Relaxed surfaces of Ge5AsTe4 (I4/mmm)

Miller indices refer to the conventional cell with roughly a = 4.1 Å, c = 30.1 Å. A slab's termination, or an adsorbate's site, needn't be the most stable one. Unless it was free, the lattice is the bulk crystal's, which may come from another functional.

A (001) slab (1 As, 5 Ge and 4 Te atoms), relaxed in r2SCAN+rVV10 with the first 2 atoms held:
10
Lattice="4.0956 0 0 0 4.0956 0 0 0 26.0701" pbc="T T F"
Te 0 0 13.086
Ge 2.048 2.048 13.417
Te 0 0 7.095
Ge 2.048 2.048 7.436
Ge 0 0 10.01
Te 2.048 2.048 10.157
As 2.048 2.048 16.002
Ge 0 0 16.124
Ge 2.048 2.048 18.51
Te 0 0 19.013

A (112) slab (8 As, 40 Ge and 32 Te atoms), relaxed in r2SCAN+rVV10 with the first 28 atoms held:
80
Lattice="11.5841 0 0 0 15.0428 0 0 0 25.6913" pbc="T T F"
Ge 0 0.874 11.035
Ge 5.792 0.874 11.035
Te 2.896 1.2 11.099
Te 8.688 1.2 11.099
Te 0 4.096 11.667
Te 5.792 4.096 11.667
Ge 2.896 4.232 11.694
Ge 8.688 4.232 11.694
Ge 0 6.908 12.219
Ge 5.792 6.908 12.219
Te 2.896 7.044 12.246
Te 8.688 7.044 12.246
Te 0 9.94 12.814
Te 5.792 9.94 12.814
Ge 2.896 10.266 12.878
Ge 8.688 10.266 12.878
Ge 0 12.813 13.377
As 2.896 12.813 13.377
Ge 5.792 12.813 13.377
As 8.688 12.813 13.377
Ge 2.896 0.317 13.877
Ge 8.688 0.317 13.877
Te 0 0.642 13.941
Te 5.792 0.642 13.941
Te 2.896 3.538 14.509
Te 8.688 3.538 14.509
Ge 0 3.674 14.536
Ge 5.792 3.674 14.536
Te 0.163 11.221 7.16
Ge 2.865 11.536 7.31
As 8.803 13.72 7.883
Ge 11.293 13.732 8.147
Ge 5.538 13.847 8.11
Te 5.898 1.566 8.173
Te 0.032 1.78 8.167
Ge 8.677 1.09 8.367
Ge 2.837 1.406 8.391
As 2.986 13.856 8.412
Te 2.909 4.725 8.76
Te 8.722 4.661 8.79
Ge 11.512 4.436 8.942
Ge 5.715 4.814 9.014
Te 5.813 7.584 9.322
Te 11.581 7.656 9.337
Ge 8.657 7.315 9.519
Ge 2.841 7.38 9.529
Ge 11.483 10.407 9.798
Te 2.925 10.576 9.9
Te 8.729 10.483 9.979
Ge 5.738 10.692 10.182
Ge 8.505 13.223 10.327
As 5.963 13.34 10.549
As 11.49 13.376 10.662
Ge 2.398 13.248 10.764
Te 5.826 6.501 15.108
Te 0.029 6.506 15.155
Ge 8.645 6.365 15.291
Ge 2.863 6.535 15.351
Te 2.944 9.443 15.631
Ge 11.495 9.702 15.569
Te 8.704 9.378 15.736
Ge 8.359 12.317 15.84
As 0.021 12.302 15.935
As 5.833 12.311 15.916
Ge 2.524 12.395 15.915
Ge 5.693 9.702 15.97
Ge 11.475 14.772 16.536
Ge 5.7 14.802 16.554
Te 2.909 0.035 16.72
Te 8.712 0.016 16.91
Ge 8.555 2.824 17.151
Ge 2.819 3.266 17.247
Te 5.822 2.995 17.382
Te 0.008 3.081 17.446
Ge 11.501 5.738 17.805
Ge 5.727 5.881 17.777
Te 8.69 5.926 18.087
Te 2.942 5.953 18.058
Ge 8.553 8.712 18.433
Te 5.87 8.829 18.532

A (101) slab (6 As, 30 Ge and 24 Te atoms), relaxed in r2SCAN+rVV10 with the first 22 atoms held:
60
Lattice="8.1912 0 0 -2.0478 14.9028 0 0 0 26.4303" pbc="T T F"
Ge 2.048 7.817 11.187
Ge 6.143 7.817 11.187
Te 2.048 10.878 11.611
Te 6.143 10.878 11.611
Ge 2.048 13.777 12.014
Ge 6.143 13.777 12.014
Te 0 1.774 12.416
Te 4.096 1.774 12.416
Ge 0 4.834 12.84
Ge 4.096 4.834 12.84
Te 0 7.673 13.234
Te 4.096 7.673 13.234
Ge 0 10.925 13.685
Ge 4.096 10.925 13.685
As 0 13.496 14.042
As 4.096 13.496 14.042
Ge 2.048 1.164 14.399
Ge 6.143 1.164 14.399
Te 2.048 4.416 14.85
Te 6.143 4.416 14.85
Ge 2.048 7.255 15.244
Ge 6.143 7.255 15.244
Ge 2.056 8.609 7.314
Te 2.045 11.343 7.41
Te 6.145 12.042 7.404
Te 0.007 1.917 8.056
Te 4.103 2.184 8.158
Ge 2.054 14.33 8.384
Ge 0.021 5.508 8.631
Ge 4.074 5.48 8.649
Ge 6.149 14.266 8.775
Te -0.033 8.232 9.031
Te 4.126 8.246 9.061
Ge 4.106 11.431 9.34
Ge 0.011 11.454 9.347
Ge 2.091 1.906 10.036
Ge 6.116 1.9 10.039
As 0.105 14.001 10.098
As 4.008 13.995 10.115
Te 6.156 4.949 10.413
Te 2.034 4.922 10.453
Te 2 10.241 15.842
Te 6.172 10.262 15.81
Ge -1.513 13.303 16.223
Ge 1.511 13.319 16.25
As 4.095 13.146 16.527
Te 0.048 1.248 16.665
Te 4.05 1.257 16.686
Ge -0.004 4.313 17.27
Ge 4.084 4.363 17.282
Te 0.007 7.08 17.332
Te 4.098 7.156 17.351
Ge 4.097 10.798 17.503
Ge -0.025 10.432 17.765
Ge 6.149 0.237 18.122
As -0.013 12.945 18.137
Ge 2.044 1.24 18.629
Te 2.039 3.934 19.098
Ge 6.151 6.693 19.124
Te 6.136 3.986 19.156

A (103) slab (6 As, 30 Ge and 24 Te atoms), relaxed in r2SCAN+rVV10 with the first 22 atoms held:
60
Lattice="8.1912 0 0 -2.0478 15.9888 0 0 0 25.6037" pbc="T T F"
Ge 2.048 14.415 10.911
Ge 6.143 14.415 10.911
Te 2.048 4.64 11.279
Te 6.143 4.64 11.279
Ge 0 11.232 11.805
Ge 4.096 11.232 11.805
Te 0 1.129 12.036
Te 4.096 1.129 12.036
Ge 2.048 7.286 12.381
Ge 6.143 7.286 12.381
As 0 13.628 12.802
As 4.096 13.628 12.802
Ge 0 3.981 13.223
Ge 4.096 3.981 13.223
Te 2.048 10.139 13.568
Te 6.143 10.139 13.568
Ge 2.048 0.036 13.799
Ge 6.143 0.036 13.799
Te 0 6.627 14.324
Te 4.096 6.627 14.324
Ge 2.048 12.841 14.692
Ge 6.143 12.841 14.692
Te 2.056 6.013 7.259
Te 6.136 6.008 7.264
Ge 6.143 15.78 7.691
Te 4.092 2.507 8.044
Ge 0.006 12.988 7.964
Ge 4.089 12.984 7.962
Te -0.001 2.492 8.113
Ge 2.102 8.577 8.34
Ge 6.088 8.583 8.345
Ge 4.094 5.175 8.938
Ge 0.001 5.502 9.039
As -0.15 15.141 9.32
As 4.243 15.14 9.318
Te 6.145 11.817 9.423
Te 2.046 11.874 9.467
Ge 2.12 1.774 9.819
Ge 6.068 1.773 9.812
Te -0.001 8.193 10.129
Te 4.093 8.26 10.213
Te 6.147 3.008 15.39
Te 2.049 3.074 15.474
Ge -0.072 9.494 15.785
Ge 4.171 9.495 15.791
Te 6.145 15.382 16.136
Te 2.047 15.44 16.181
As 0.15 12.116 16.283
As 3.948 12.116 16.285
Ge 2.047 5.766 16.565
Ge 6.145 6.093 16.666
Ge -0.054 2.69 17.264
Ge 4.151 2.685 17.258
Te 2.049 8.775 17.491
Te 6.147 8.761 17.56
Ge -0.006 14.269 17.64
Ge 4.103 14.273 17.642
Ge 2.048 11.477 17.912
Te -0.008 5.255 18.344
Te 4.103 5.26 18.339
